Relaxed surfaces of AlTlLi2 (F-43m)

Miller indices refer to the conventional cell with roughly a = 6.6 Å. A slab's termination, or an adsorbate's site, needn't be the most stable one. Unless it was free, the lattice is the bulk crystal's, which may come from another functional.

A (110) slab (7 Al, 14 Li and 7 Tl atoms), relaxed in r2SCAN with the first 12 atoms held:
28
Lattice="4.666 0 0 0 6.5988 0 0 0 28.3981" pbc="T T F"
Al 0 0 11.866
Tl 2.333 1.65 11.866
Li 0 3.299 11.866
Li 2.333 4.949 11.866
Li 2.333 0 14.199
Li 0 1.65 14.199
Al 2.333 3.299 14.199
Tl 0 4.949 14.199
Al 0 0 16.532
Tl 2.333 1.65 16.532
Li 0 3.299 16.532
Li 2.333 4.949 16.532
Li 2.333 5.117 6.741
Tl 2.333 1.701 6.975
Li 0 3.229 7.07
Al 0 0.118 7.241
Li 2.333 0.03 9.402
Al 2.333 3.285 9.446
Tl 0 4.947 9.49
Li 0 1.705 9.55
Li 0 1.705 18.848
Tl 0 4.947 18.908
Li 2.333 0.03 18.996
Al 2.333 3.285 18.952
Al 0 0.118 21.157
Li 0 3.229 21.328
Tl 2.333 1.701 21.423
Li 2.333 5.117 21.657

A (111) slab (4 Al, 8 Li and 4 Tl atoms), relaxed in r2SCAN with the first 6 atoms held:
16
Lattice="4.666 0 0 -2.333 4.0409 0 0 0 28.6868" pbc="T T F"
Tl 0 0 11.962
Al 0 2.694 12.915
Li 2.333 1.347 13.867
Li 0 0 14.82
Tl 0 2.694 15.772
Al 2.333 1.347 16.725
Li 0 2.694 7.089
Tl 2.333 1.347 8.031
Al 0 0 8.964
Li 0 2.694 9.943
Li 2.333 1.347 10.955
Li 0 0 17.707
Li 0 2.694 18.717
Tl 2.333 1.347 19.737
Al 0 0 20.588
Li 0 2.694 21.656

A (331) slab (7 Al, 14 Li and 7 Tl atoms), relaxed in r2SCAN with the first 10 atoms held:
28
Lattice="4.666 0 0 2.333 10.1694 0 0 0 24.6186" pbc="T T F"
Tl 2.333 9.099 10.606
Al 4.666 7.493 10.985
Li 2.333 5.888 11.363
Li 4.666 4.282 11.742
Tl 2.333 2.676 12.12
Al 4.666 1.07 12.499
Li 4.666 9.634 12.877
Li 2.333 8.028 13.255
Tl 4.666 6.423 13.634
Al 2.333 4.817 14.012
Li 4.669 3.159 7.187
Tl 2.338 1.525 7.532
Li 4.67 8.623 7.811
Al 4.671 0.029 7.963
Li 2.336 6.976 8.595
Tl 4.668 5.453 9.006
Al 2.336 3.822 9.283
Li 4.669 2.206 9.826
Li 2.335 0.5 10.206
Li 4.665 3.258 14.285
Li 2.332 1.61 14.796
Tl 2.334 10.092 15.397
Al 4.667 8.48 15.561
Li 2.333 7.041 16.313
Li 4.666 5.301 16.386
Tl 2.334 3.85 16.799
Al 4.668 2.323 16.893
Li 2.334 0.643 17.426

A (100) slab (10 Al, 20 Li and 10 Tl atoms), relaxed in r2SCAN with the first 20 atoms held:
40
Lattice="4.666 0 0 0 9.3321 0 0 0 30.8969" pbc="T T F"
Li 2.333 0 12.149
Tl 0 2.333 12.149
Li 2.333 4.666 12.149
Tl 0 6.999 12.149
Al 0 0 13.799
Li 2.333 2.333 13.799
Al 0 4.666 13.799
Li 2.333 6.999 13.799
Tl 2.333 0 15.448
Li 0 2.333 15.448
Tl 2.333 4.666 15.448
Li 0 6.999 15.448
Li 0 0 17.098
Al 2.333 2.333 17.098
Li 0 4.666 17.098
Al 2.333 6.999 17.098
Li 2.333 0 18.748
Tl 0 2.333 18.748
Li 2.333 4.666 18.748
Tl 0 6.999 18.748
Li 0 5.365 7.399
Li 2.333 7 7.413
Al 0 8.224 7.948
Li 0 2.22 8.553
Tl 2.333 4.474 8.674
Tl 2.333 0.136 8.832
Li 0 4.728 10.393
Al 2.333 6.924 10.375
Al 2.333 2.374 10.489
Li 0 9.326 10.567
Li 2.333 6.997 20.337
Al 0 0.066 20.478
Li 2.333 2.332 20.454
Al 0 4.601 20.47
Tl 2.333 4.872 22.114
Tl 2.333 9.119 22.116
Li 0 6.999 22.226
Al 2.333 2.326 23.28
Li 0 0.755 23.385
Li 0 3.901 23.384
